Relaxed surfaces of Sc5Ir4Ag2Na (P4/mmm)

Miller indices refer to the conventional cell with roughly a = 3.2 Å, c = 21.2 Å. A slab's termination, or an adsorbate's site, needn't be the most stable one. Unless it was free, the lattice is the bulk crystal's, which may come from another functional.

A (001) slab (4 Ag, 8 Ir, 2 Na and 10 Sc atoms), relaxed in r2SCAN:
24
Lattice="4.5067 0 0 0 4.5067 0 0 0 36.0961" pbc="T T F"
Na 0 0 7.494
Ag 2.253 0 9.545
Ag 0 2.253 9.545
Sc 0 0 11.49
Sc 2.253 2.253 11.492
Ir 2.253 0 13.086
Ir 0 2.253 13.086
Sc 0 0 14.78
Sc 2.253 2.253 14.781
Ir 2.253 0 16.405
Ir 0 2.253 16.405
Sc 0 0 18.048
Sc 2.253 2.253 18.048
Ir 2.253 0 19.692
Ir 0 2.253 19.692
Sc 0 0 21.316
Sc 2.253 2.253 21.316
Ir 2.253 0 23.01
Ir 0 2.253 23.01
Sc 0 0 24.604
Sc 2.253 2.253 24.606
Ag 2.253 0 26.551
Ag 0 2.253 26.551
Na 2.253 2.253 28.602

A (110) slab (10 Ag, 20 Ir, 5 Na and 25 Sc atoms), relaxed in r2SCAN:
60
Lattice="4.5067 0 0 0 21.1961 0 0 0 23.9134" pbc="T T F"
Na 0 10.598 7.048
Sc 0 0 7.301
Sc 0 3.172 7.296
Sc 0 6.242 7.298
Sc 0 14.954 7.298
Sc 0 18.024 7.296
Ir 2.253 1.588 7.552
Ir 2.253 4.82 7.576
Ag 2.253 8.248 7.602
Ag 2.253 12.948 7.602
Ir 2.253 16.376 7.576
Ir 2.253 19.608 7.552
Ag 0 8.298 9.556
Na 2.253 10.598 9.599
Ag 0 12.898 9.556
Sc 2.253 0 9.663
Ir 0 1.606 9.678
Sc 2.253 3.185 9.667
Ir 0 4.847 9.689
Sc 2.253 6.367 9.674
Sc 2.253 14.829 9.674
Ir 0 16.349 9.689
Sc 2.253 18.011 9.667
Ir 0 19.591 9.678
Sc 0 0 11.957
Ir 2.253 1.608 11.957
Sc 0 3.205 11.957
Ir 2.253 4.873 11.957
Sc 0 6.439 11.957
Ag 2.253 8.344 11.957
Na 0 10.598 11.957
Ag 2.253 12.852 11.957
Sc 0 14.758 11.957
Ir 2.253 16.323 11.957
Sc 0 17.991 11.957
Ir 2.253 19.588 11.957
Ir 0 1.606 14.235
Sc 2.253 3.185 14.247
Ir 0 4.847 14.224
Sc 2.253 6.367 14.24
Sc 2.253 14.829 14.24
Ir 0 16.349 14.224
Sc 2.253 18.011 14.247
Ir 0 19.591 14.235
Sc 2.253 0 14.25
Na 2.253 10.598 14.314
Ag 0 8.298 14.358
Ag 0 12.898 14.358
Ir 2.253 4.82 16.338
Ag 2.253 8.248 16.311
Ag 2.253 12.948 16.311
Ir 2.253 16.376 16.338
Ir 2.253 1.588 16.361
Ir 2.253 19.608 16.361
Sc 0 0 16.612
Sc 0 3.172 16.617
Sc 0 6.242 16.615
Sc 0 14.954 16.615
Sc 0 18.024 16.617
Na 0 10.598 16.865

A (112) slab (10 Ag, 20 Ir, 5 Na and 25 Sc atoms), relaxed in r2SCAN:
60
Lattice="4.5067 0 0 0 21.6699 0 0 0 27.2245" pbc="T T F"
Ag 0 12.351 7.593
Sc 2.253 14.306 7.724
Ir 0 15.621 8.295
Sc 2.253 17.284 8.38
Na 0 9.588 8.864
Ir 0 18.765 8.972
Sc 2.253 20.371 9.069
Ag 2.253 11.778 9.49
Ir 0 0.192 9.66
Sc 2.253 1.803 9.762
Sc 0 13.636 10.016
Ir 0 3.355 10.398
Sc 2.253 4.814 10.433
Ir 2.253 15.113 10.351
Sc 0 16.738 10.693
Ir 2.253 18.272 11.043
Ag 0 6.706 11.065
Na 2.253 8.994 11.312
Sc 0 19.842 11.374
Ir 2.253 21.402 11.734
Ag 0 11.172 11.755
Sc 0 1.28 12.066
Sc 2.253 13.061 12.222
Ir 2.253 2.896 12.455
Ir 0 14.584 12.562
Sc 0 4.392 12.774
Sc 2.253 16.205 12.922
Ag 2.253 6.273 13.105
Ir 0 17.761 13.267
Na 0 8.492 13.612
Sc 2.253 19.327 13.612
Ir 0 20.892 13.957
Ag 2.253 10.711 14.119
Sc 2.253 0.778 14.302
Sc 0 12.591 14.451
Ir 0 2.399 14.663
Ir 2.253 14.088 14.769
Sc 2.253 3.923 15.002
Sc 0 15.703 15.158
Ag 0 5.812 15.47
Ir 2.253 17.251 15.491
Na 2.253 7.99 15.913
Sc 0 18.812 15.851
Ag 0 10.278 16.16
Ir 2.253 20.381 16.182
Sc 0 0.245 16.532
Sc 2.253 12.169 16.792
Ir 0 13.628 16.827
Ir 2.253 1.87 16.873
Sc 0 3.347 17.209
Sc 2.253 15.18 17.462
Ir 0 16.791 17.564
Ag 2.253 5.206 17.734
Sc 2.253 18.283 18.155
Ir 0 19.888 18.252
Na 0 7.396 18.361
Sc 2.253 21.37 18.844
Ir 0 1.363 18.93
Sc 2.253 2.678 19.501
Ag 0 4.633 19.632

A (001) slab (2 Ag, 4 Ir, 1 Na and 5 Sc atoms), relaxed in r2SCAN with the first 6 atoms held:
12
Lattice="3.1867 0 0 0 3.1867 0 0 0 33.9326" pbc="T T F"
Ir 1.593 1.593 13.108
Sc 0 0 14.79
Ir 1.593 1.593 16.41
Sc 0 0 18.048
Ir 1.593 1.593 19.686
Sc 0 0 21.306
Na 0 0 7.397
Ag 1.593 1.593 9.518
Sc 0 0 11.505
Ir 1.593 1.593 22.996
Sc 0 0 24.61
Ag 1.593 1.593 26.597

A (216) slab (16 Ag, 32 Ir, 8 Na and 40 Sc atoms), relaxed in r2SCAN with the first 46 atoms held:
96
Lattice="7.1257 0 0 -2.8503 22.8559 0 0 0 24.5472" pbc="T T F"
Ag 3.563 15.834 10.143
Ir 0.713 0.347 10.243
Ir 0.713 19.607 10.157
Sc 2.85 21.434 10.188
Sc 2.85 2.133 10.291
Ir 4.988 3.918 10.339
Na 1.425 13.561 10.291
Sc 0 5.687 10.394
Ir 2.138 7.514 10.425
Ag -0.713 11.288 10.44
Sc 4.275 9.261 10.489
Sc 2.85 18.394 11.415
Ag 0.713 16.367 11.464
Ir -2.138 20.14 11.479
Sc 0 21.967 11.51
Ir 4.988 0.88 11.565
Sc 0 2.666 11.613
Na -1.425 14.094 11.613
Ir 2.138 4.451 11.661
Sc 4.275 6.221 11.716
Ir -0.713 8.047 11.747
Sc 1.425 9.794 11.811
Ag 3.563 11.821 11.761
Sc 0 18.927 12.737
Ag 4.988 16.9 12.786
Ir 2.138 20.673 12.8
Sc 4.275 22.5 12.832
Ir 2.138 1.413 12.886
Sc 4.275 3.199 12.934
Na 2.85 14.627 12.934
Ir 6.413 4.985 12.982
Sc 1.425 6.754 13.037
Ir 3.563 8.58 13.069
Sc 5.701 10.327 13.132
Ag 0.713 12.354 13.083
Ag 2.138 17.433 14.107
Sc 4.275 19.46 14.058
Ir -0.713 21.207 14.122
Sc 4.275 0.178 14.153
Ir 6.413 1.947 14.208
Sc 1.425 3.732 14.256
Ir 3.563 5.518 14.304
Na 0 15.16 14.256
Sc 5.701 7.287 14.359
Ir 0.713 9.114 14.39
Ag 4.988 12.887 14.405
Na 0.284 12.209 7.319
Sc 4.273 17.137 7.297
Sc 1.409 20.294 7.547
Sc 1.392 0.986 7.669
Ag 2.045 14.906 7.664
Sc 5.678 4.538 7.785
Ir -0.691 18.492 7.772
Ir 3.528 22.106 7.847
Ir 3.548 2.815 7.939
Sc 2.917 7.91 7.851
Ag 4.821 10.283 7.961
Ir 0.751 6.454 8.054
Ag -0.73 15.419 8.646
Na 4.257 13.091 8.669
Sc 1.399 17.379 8.743
Sc -1.494 20.839 8.775
Sc 5.617 1.524 8.888
Ir 3.477 19.009 8.85
Ir 0.6 22.552 8.901
Ir 0.593 3.276 9.018
Sc 2.77 5.042 8.997
Sc -0.105 8.596 9.048
Ag 2.141 10.624 9.108
Ir 4.896 6.875 9.169
Sc -1.448 17.881 10.099
Sc 2.873 10.84 14.449
Ag -0.716 18.097 15.439
Ir 3.655 21.846 15.378
Ir 3.682 2.589 15.529
Sc 1.53 20.125 15.5
Sc 1.505 0.823 15.55
Ir 0.825 6.168 15.646
Sc 5.784 4.341 15.66
Ir 5.074 9.712 15.697
Sc 2.919 7.882 15.772
Sc 0.026 11.341 15.804
Ag 2.155 13.302 15.902
Na 4.294 15.63 15.878
Ir 0.674 22.267 16.493
Ir 0.728 3.05 16.609
Ag 3.73 18.438 16.586
Ir 5.023 6.615 16.7
Sc -1.492 20.811 16.697
Sc 5.723 1.327 16.762
Ir 2.116 10.229 16.776
Sc 2.883 4.879 16.878
Ag -0.62 13.815 16.883
Sc 0.016 8.426 17.001
Sc 4.278 11.584 17.25
Na 1.141 16.512 17.228

A (215) slab (16 Ag, 32 Ir, 8 Na and 40 Sc atoms), relaxed in r2SCAN with the first 36 atoms held:
96
Lattice="7.1257 0 0 0 22.3618 0 0 0 25.5476" pbc="T T F"
Ir 2.138 7.181 10.757
Sc 4.275 8.921 10.924
Ag 6.413 10.947 10.995
Na 1.425 13.224 10.981
Ag 3.563 15.502 10.967
Sc 5.701 17.528 11.037
Ir 0.713 19.268 11.204
Sc 2.85 21.09 11.343
Ir 4.988 0.491 11.503
Sc 0 2.271 11.656
Ir 2.138 4.05 11.81
Sc 4.275 5.813 11.969
Ir 6.413 7.635 12.108
Sc 1.425 9.375 12.275
Ag 3.563 11.401 12.345
Na 5.701 13.679 12.331
Ag 0.713 15.956 12.317
Sc 2.85 17.983 12.388
Ir 4.988 19.722 12.555
Sc 0 21.544 12.694
Ir 2.138 0.945 12.853
Sc 4.275 2.725 13.007
Ir 6.413 4.504 13.16
Sc 1.425 6.267 13.32
Ir 3.563 8.089 13.459
Sc 5.701 9.829 13.626
Ag 0.713 11.855 13.696
Na 2.85 14.133 13.682
Ag 4.988 16.411 13.668
Sc 0 18.437 13.739
Ir 2.138 20.177 13.906
Sc 4.275 21.998 14.045
Ir 6.413 1.399 14.204
Sc 1.425 3.179 14.358
Ir 3.563 4.958 14.511
Sc 5.701 6.721 14.67
Sc 1.409 0.856 7.631
Ir 6.576 21.479 7.73
Sc 5.691 4.362 7.94
Na 0.278 12.064 7.939
Ir 3.593 2.663 8.004
Sc 2.918 7.718 8.213
Sc 4.345 16.954 8.228
Ir 0.753 6.253 8.336
Ag 4.823 10.083 8.459
Ag 2.069 14.72 8.456
Sc 1.495 20.101 8.547
Ir 6.402 18.368 8.728
Sc 5.635 1.281 8.866
Ir 3.404 21.925 8.873
Ir 0.599 3.028 9.113
Sc 2.775 4.789 9.19
Sc 7.019 8.332 9.45
Na 4.266 12.838 9.354
Ir 4.899 6.609 9.469
Ag 6.427 15.132 9.49
Ag 2.133 10.354 9.62
Sc 1.375 17.151 9.625
Ir 3.514 18.721 9.898
Sc 5.634 20.598 9.945
Ir 0.696 -0.002 10.177
Sc 2.831 1.784 10.309
Ir 4.989 3.572 10.468
Sc 7.116 5.328 10.622
Ir 0.705 8.516 14.783
Sc 2.865 10.257 14.98
Sc 4.275 18.999 15.079
Na 0.039 14.63 15.151
Ag 2.134 16.927 15.188
Ir 6.417 20.634 15.238
Sc 1.431 0.129 15.348
Ag 4.913 12.274 15.345
Ir 3.613 1.923 15.615
Sc 5.776 3.708 15.844
Ir 0.799 5.511 15.863
Sc 2.91 7.236 16.101
Ir 5.071 9.039 16.148
Sc 0.018 10.664 16.353
Ag 6.404 17.511 16.4
Ir 3.637 21.253 16.539
Sc 1.521 19.52 16.597
Ag 2.176 12.588 16.664
Sc 5.765 0.709 16.774
Ir 0.896 2.329 16.811
Na 4.297 14.973 16.752
Ir 5.008 5.924 16.969
Sc 2.816 4.216 17.069
Ir 2.095 9.497 17.262
Sc 0.017 7.677 17.373
Ag 3.74 17.755 17.542
Ag 6.551 13.058 17.661
Ir 0.584 21.604 17.679
Sc 5.602 20.135 17.821
Sc 4.282 10.734 17.886
Sc 2.701 0.923 18.017
Na 1.111 15.831 18.149

A (111) slab (10 Ag, 20 Ir, 5 Na and 25 Sc atoms), relaxed in r2SCAN with the first 22 atoms held:
60
Lattice="4.5067 0 0 2.2533 21.3155 0 0 0 25.8749" pbc="T T F"
Sc 2.253 2.525 10.927
Ir 4.507 4.198 11.105
Sc 2.253 5.785 11.273
Ag 4.507 7.673 11.474
Na 2.253 9.824 11.703
Ag 4.507 11.975 11.931
Sc 2.253 13.863 12.132
Ir 4.507 15.45 12.301
Sc 2.253 17.123 12.479
Ir 4.507 18.734 12.65
Sc 2.253 20.363 12.823
Ir 2.253 0.676 12.996
Sc 4.507 2.287 13.167
Ir 2.253 3.96 13.345
Sc 4.507 5.547 13.514
Ag 2.253 7.434 13.715
Na 4.507 9.586 13.943
Ag 2.253 11.737 14.172
Sc 4.507 13.625 14.373
Ir 2.253 15.212 14.542
Sc 4.507 16.885 14.719
Ir 2.253 18.496 14.891
Sc 2.252 14.71 7.538
Ag 4.505 12.746 7.595
Sc 2.254 17.745 7.875
Ir 4.506 16.077 7.968
Sc 2.254 20.904 8.229
Ir 4.507 19.288 8.307
Sc 4.507 2.758 8.576
Ir 2.254 1.148 8.657
Sc 4.507 5.821 8.901
Ir 2.254 4.389 9.042
Na 4.507 10.044 9.02
Ag 2.254 7.784 9.38
Ag 2.253 12.35 9.519
Sc 4.506 14.263 9.882
Ir 2.253 15.769 10.062
Sc 4.507 17.44 10.224
Ir 2.254 19.017 10.408
Sc 4.507 20.634 10.567
Ir 4.507 0.927 10.755
Sc 4.507 20.098 15.083
Ir 4.507 0.4 15.24
Sc 2.253 1.976 15.427
Ir 4.507 3.644 15.581
Sc 2.254 5.148 15.758
Ag 4.506 7.086 16.101
Na 2.254 9.383 16.346
Ag 4.507 11.603 16.36
Ir 4.506 15.002 16.6
Sc 2.253 13.556 16.74
Ir 4.506 18.264 16.986
Sc 2.253 16.644 17.059
Ir 2.253 0.142 17.344
Sc 2.253 19.834 17.414
Ir 2.254 3.378 17.675
Sc 4.507 1.695 17.768
Ag 2.255 6.768 18.046
Sc 4.508 4.754 18.103
Na 4.508 8.8 18.822

A (105) slab (10 Ag, 20 Ir, 5 Na and 25 Sc atoms), relaxed in r2SCAN with the first 19 atoms held:
60
Lattice="3.1867 0 0 0 26.517 0 0 0 27.3469" pbc="T T F"
Ir 1.593 2.992 11.692
Sc 0 0.689 11.955
Ir 1.593 24.954 12.255
Sc 0 22.687 12.545
Ir 1.593 20.421 12.834
Sc 0 18.168 13.134
Ir 1.593 15.866 13.397
Sc 0 13.633 13.711
Ag 1.593 5.785 13.792
Na 0 8.471 13.818
Ag 1.593 11.158 13.845
Sc 0 3.31 13.925
Ir 1.593 1.077 14.24
Sc 0 25.292 14.502
Ir 1.593 23.039 14.802
Sc 0 20.773 15.092
Ir 1.593 18.506 15.381
Sc 0 16.253 15.681
Ir 1.593 13.951 15.944
Sc 0 26.343 7.471
Sc 0 22.063 7.93
Ir 1.593 24.328 7.89
Na 0 12.448 8.502
Sc 0 17.775 8.523
Ir 1.593 19.875 8.477
Sc 0 6.95 8.588
Ag 1.593 9.455 8.715
Ag 1.593 15.165 8.765
Ir 1.593 5.027 9.33
Sc 0 2.742 9.351
Ir 1.593 0.477 9.62
Sc 0 24.636 10.02
Ir 1.593 22.39 10.27
Sc 0 20.156 10.592
Ir 1.593 17.81 10.836
Ag 1.593 7.698 11.045
Sc 0 15.641 11.135
Na 0 10.435 11.199
Ag 1.593 13.12 11.229
Sc 0 5.25 11.418
Sc 0 11.741 16.242
Ag 1.593 3.865 16.416
Na 0 6.547 16.444
Sc 0 1.329 16.504
Ag 1.593 9.284 16.591
Ir 1.593 25.677 16.773
Sc 0 23.312 17.041
Ir 1.593 21.067 17.32
Sc 0 18.716 17.708
Ir 1.593 16.381 17.822
Ir 1.593 11.971 18.334
Sc 0 14.288 18.319
Ag 1.593 1.864 18.858
Ag 1.593 7.526 18.917
Sc 0 10.051 19.05
Ir 1.593 23.693 19.137
Sc 0 25.765 19.086
Na 0 4.577 19.153
Sc 0 21.458 19.642
Ir 1.593 19.399 19.652

A (215) slab (16 Ag, 32 Ir, 8 Na and 40 Sc atoms), relaxed in r2SCAN with the first 36 atoms held:
96
Lattice="7.1257 0 0 0 22.3618 0 0 0 25.5533" pbc="T T F"
Sc 2.85 8.012 10.771
Ag 4.988 10.038 10.841
Na 0 12.316 10.827
Ag 2.138 14.594 10.813
Sc 4.275 16.62 10.884
Ir 6.413 18.36 11.051
Sc 1.425 20.182 11.19
Ir 3.563 21.945 11.349
Sc 5.701 1.362 11.503
Ir 0.713 3.142 11.656
Sc 2.85 4.905 11.815
Ir 4.988 6.726 11.955
Sc 0 8.466 12.121
Ag 2.138 10.493 12.192
Na 4.275 12.77 12.178
Ag 6.413 15.048 12.164
Sc 1.425 17.074 12.235
Ir 3.563 18.814 12.401
Sc 5.701 20.636 12.541
Ir 0.713 0.037 12.7
Sc 2.85 1.817 12.853
Ir 4.988 3.596 13.007
Sc 0 5.359 13.166
Ir 2.138 7.181 13.305
Sc 4.275 8.921 13.472
Ag 6.413 10.947 13.543
Na 1.425 13.224 13.529
Ag 3.563 15.502 13.515
Sc 5.701 17.528 13.585
Ir 0.713 19.268 13.752
Sc 2.85 21.09 13.892
Ir 4.988 0.491 14.051
Sc 0 2.271 14.204
Ir 2.138 4.05 14.358
Sc 4.275 5.813 14.517
Ir 6.413 7.635 14.656
Sc 0.132 0.086 7.514
Sc 4.28 3.445 7.784
Na 5.987 11.149 7.781
Ir 2.211 1.725 7.858
Sc 2.856 16.098 8.031
Sc 1.499 6.812 8.067
Ir 6.464 5.347 8.193
Ag 3.398 9.184 8.308
Ag 0.649 13.819 8.274
Sc 0.064 19.156 8.473
Ir 5.032 17.37 8.606
Ir 1.953 21.03 8.742
Sc 4.202 0.351 8.761
Ir 6.306 2.1 8.965
Sc 1.354 3.878 9.034
Na 2.839 11.94 9.196
Ag 4.987 14.277 9.227
Ir 3.477 5.696 9.319
Sc 5.592 7.427 9.298
Ag 0.709 9.449 9.469
Sc 7.12 16.208 9.522
Ir 2.088 17.845 9.739
Sc 4.214 19.68 9.695
Ir 6.355 21.428 9.93
Sc 1.405 0.88 10.191
Ir 3.568 2.66 10.311
Sc 5.694 4.423 10.471
Ir 0.718 6.3 10.626
Sc 1.449 9.347 14.833
Sc 2.854 18.095 14.928
Na 5.742 13.717 14.999
Ag 0.72 16.012 15.03
Ir 4.999 19.725 15.081
Ag 3.497 11.365 15.197
Sc 0.011 21.594 15.236
Ir 2.154 1.006 15.376
Sc 4.35 2.8 15.6
Ir 6.493 4.624 15.7
Sc 1.501 6.312 15.958
Ir 3.644 8.106 16.004
Sc 5.723 9.746 16.21
Ag 4.98 16.594 16.243
Sc 0.104 18.6 16.434
Ir 2.222 20.33 16.395
Ag 0.76 11.672 16.518
Na 2.873 14.06 16.597
Ir 6.577 1.454 16.681
Sc 4.337 22.144 16.67
Ir 3.655 5.003 16.858
Sc 1.38 3.294 16.981
Ir 0.686 8.577 17.115
Sc 5.704 6.751 17.241
Ag 2.318 16.845 17.389
Ag 5.137 12.149 17.507
Ir 6.336 20.665 17.528
Sc 2.868 9.811 17.731
Sc 4.197 19.214 17.662
Ir 3.399 1.91 17.824
Sc 1.434 0.168 17.907
Na 6.814 14.932 18.005

A (214) slab (16 Ag, 32 Ir, 8 Na and 40 Sc atoms), relaxed in r2SCAN:
96
Lattice="7.1257 0 0 2.8503 21.9493 0 0 0 25.7236" pbc="T T F"
Na 1.732 12.515 7.647
Sc 5.859 20.458 7.565
Ir 2.322 6.665 7.705
Sc 4.357 8.193 7.66
Ir 5.053 0.07 8.026
Sc 7.139 1.795 8.002
Ag 6.249 10.532 8.094
Sc 5.882 17.246 8.397
Ir 2.081 3.532 8.49
Sc 4.338 5.162 8.453
Ag 3.43 15.184 8.451
Ir 7.699 18.964 8.8
Sc 2.793 20.637 8.807
Ir 6.301 7.038 8.899
Sc 1.331 8.67 8.875
Ir 2.042 0.364 9.147
Na 5.696 13.276 9.096
Ag 3.575 10.684 9.22
Sc 4.182 2.148 9.32
Ag 7.913 15.517 9.649
Sc 2.77 17.67 9.585
Ir 6.341 3.821 9.665
Sc 1.351 5.617 9.876
Ir 4.936 19.226 9.942
Ir 3.538 7.434 10.186
Sc 7.106 21.065 10.343
Sc 5.705 9.088 10.441
Ir 6.41 0.822 10.534
Ag 7.815 11.186 10.5
Sc 1.41 2.564 10.793
Na 2.845 13.388 10.806
Ag 4.945 15.931 10.842
Ir 3.555 4.32 11.044
Sc 7.115 17.941 11.185
Sc 5.686 6.019 11.287
Ir 9.263 19.613 11.415
Ir 7.851 7.858 11.55
Sc 4.253 21.415 11.641
Sc 2.816 9.531 11.765
Ir 3.552 1.226 11.926
Ag 5.03 11.55 11.946
Sc 5.688 2.947 12.14
Na 7.087 13.904 12.135
Ag 2.178 16.292 12.231
Ir 0.716 4.708 12.434
Sc 4.253 18.31 12.498
Sc 2.841 6.425 12.655
Ir 6.409 20.008 12.821
Ir 4.992 8.234 12.903
Sc 8.56 21.817 13.068
Sc 7.149 9.931 13.226
Ir 0.709 1.584 13.289
Ag 2.098 11.949 13.492
Sc 2.863 3.345 13.584
Na 4.314 14.337 13.588
Ir 4.999 5.067 13.797
Ag 6.371 16.691 13.778
Sc 8.585 18.71 13.959
Sc 7.149 6.827 14.082
Ir 3.55 20.383 14.174
Ir 2.138 8.629 14.309
Sc 2.865 0.273 14.437
Sc 4.287 10.3 14.539
Ir 4.996 1.972 14.68
Sc 7.141 3.728 14.931
Ag 6.456 12.311 14.882
Na 8.556 14.854 14.918
Ir 2.141 5.47 15.19
Ag 3.586 17.056 15.224
Sc 5.696 19.153 15.283
Sc 4.295 7.176 15.38
Ir 7.863 20.807 15.538
Sc 7.199 0.675 15.847
Ir 6.465 9.016 15.781
Ir 2.209 2.472 16.058
Sc 1.505 10.571 16.139
Ag 3.488 12.725 16.075
Sc 4.369 4.144 16.404
Ag 7.826 17.557 16.504
Ir 6.509 5.928 16.576
Na 5.705 14.965 16.628
Sc 2.944 19.571 16.849
Ir 5.1 21.203 16.824
Sc 1.483 7.604 16.917
Ir 3.703 9.278 16.924
Ir 6.47 2.76 17.234
Sc 4.213 1.13 17.271
Sc 5.519 10.996 17.327
Ag 7.971 13.057 17.272
Ag 5.153 17.709 17.629
Sc 1.412 4.497 17.722
Ir 3.498 6.223 17.698
Ir 9.079 21.577 18.018
Na 2.544 15.727 18.077
Sc 7.044 20.049 18.063
Sc 5.542 7.783 18.159

A (212) slab (16 Ag, 32 Ir, 8 Na and 40 Sc atoms), relaxed in r2SCAN:
96
Lattice="7.1257 0 0 1.4251 21.3869 0 0 0 25.8696" pbc="T T F"
Sc 1.643 15.506 7.359
Sc 4.455 3.565 7.642
Ag 6.243 8.069 7.554
Na 1.631 10.659 7.605
Ir 3.736 19.779 7.752
Sc 4.314 0.132 7.931
Ir 3.642 16.697 8.165
Ir 6.497 5.151 8.261
Sc 5.818 18.333 8.307
Sc 1.535 6.562 8.414
Ag 3.359 13.258 8.523
Ir 6.256 1.919 8.574
Sc 5.637 15.212 8.761
Sc 1.339 3.488 8.871
Na 5.649 11.026 8.918
Ag 3.577 8.672 8.992
Ir 7.719 20.081 8.965
Sc 1.36 0.361 9.202
Ir 7.793 16.721 9.38
Ir 3.484 5.191 9.512
Ag 7.841 13.464 9.566
Ir 3.499 2.056 9.781
Sc 2.778 18.582 9.798
Sc 5.617 6.869 9.922
Ag 0.684 8.85 10.155
Sc 2.843 15.401 10.302
Ir 4.965 20.257 10.306
Sc 5.687 3.74 10.44
Na 2.83 11.195 10.733
Sc 5.677 0.569 10.79
Ir 4.996 17.016 10.783
Ir 0.719 5.498 10.881
Ag 4.966 13.521 11.11
Sc 7.108 18.765 11.224
Ir 0.711 2.246 11.285
Sc 2.824 7.142 11.343
Ag 4.982 9.164 11.744
Sc 7.097 15.511 11.675
Ir 2.141 20.478 11.713
Sc 2.826 3.918 11.787
Na 7.082 11.44 12.064
Sc 2.835 0.757 12.184
Ir 2.129 17.197 12.204
Ir 4.98 5.712 12.312
Ag 2.143 13.719 12.642
Sc 4.261 18.959 12.631
Ir 4.985 2.446 12.749
Sc 7.116 7.367 12.74
Sc 4.285 15.729 13.129
Ir 6.416 20.65 13.121
Sc 7.14 4.137 13.239
Ag 2.133 9.377 13.228
Ir 6.421 17.384 13.558
Sc 7.141 0.953 13.686
Ir 2.146 5.9 13.666
Na 4.319 11.656 13.805
Ag 6.419 13.932 14.125
Sc 1.45 19.178 14.082
Ir 2.135 2.618 14.156
Sc 4.304 7.585 14.195
Sc 1.452 15.955 14.527
Sc 4.293 4.331 14.646
Ir 3.564 20.851 14.584
Ag 6.435 9.575 14.759
Ir 3.556 17.598 14.989
Sc 4.299 1.141 15.08
Ir 6.405 6.081 15.087
Na 1.445 11.901 15.136
Sc 5.714 19.356 15.43
Ir 6.436 2.839 15.563
Sc 1.433 7.695 15.567
Ag 3.591 14.246 15.715
Sc 5.784 16.228 15.947
Sc 1.498 4.514 16.072
Ir 7.902 21.04 16.088
Ag 3.56 9.633 16.304
Ir 7.917 17.905 16.357
Ir 3.608 6.375 16.489
Sc 1.49 1.348 16.667
Ir 3.682 3.015 16.905
Ag 7.824 14.424 16.878
Na 5.752 12.071 16.951
Sc 2.936 19.608 16.998
Sc 5.764 7.884 17.108
Ag 0.917 9.839 17.347
Ir 5.145 21.177 17.296
Sc 2.74 16.535 17.456
Sc 5.583 4.764 17.563
Ir 4.904 17.946 17.609
Ir 0.633 6.399 17.704
Sc 5.662 1.578 17.938
Ir 0.54 3.317 18.117
Sc 6.947 19.531 18.228
Na 2.645 12.438 18.265
Ag 5.158 15.027 18.315
Sc 2.632 7.59 18.51
